Relaxed surfaces of SiNi4Te2 (R-3m)

Miller indices refer to the conventional cell with roughly a = 3.8 Å, c = 28.0 Å. A slab's termination, or an adsorbate's site, needn't be the most stable one. Unless it was free, the lattice is the bulk crystal's, which may come from another functional.

A (0001) slab (8 Ni, 2 Si and 4 Te atoms), relaxed in r2SCAN:
14
Lattice="3.8031 0 0 -1.9016 3.2936 0 0 0 29.9888" pbc="T T F"
Te 0 0 7.137
Ni 1.902 1.098 8.367
Ni 0 0 9.635
Si 0 2.196 10.261
Ni 1.902 1.098 10.888
Ni 0 0 12.15
Te 1.902 1.098 13.388
Te 0 2.196 16.601
Ni 0 0 17.838
Ni 0 2.196 19.101
Si 1.902 1.098 19.728
Ni 0 0 20.354
Ni 0 2.196 21.622
Te 0 0 22.851
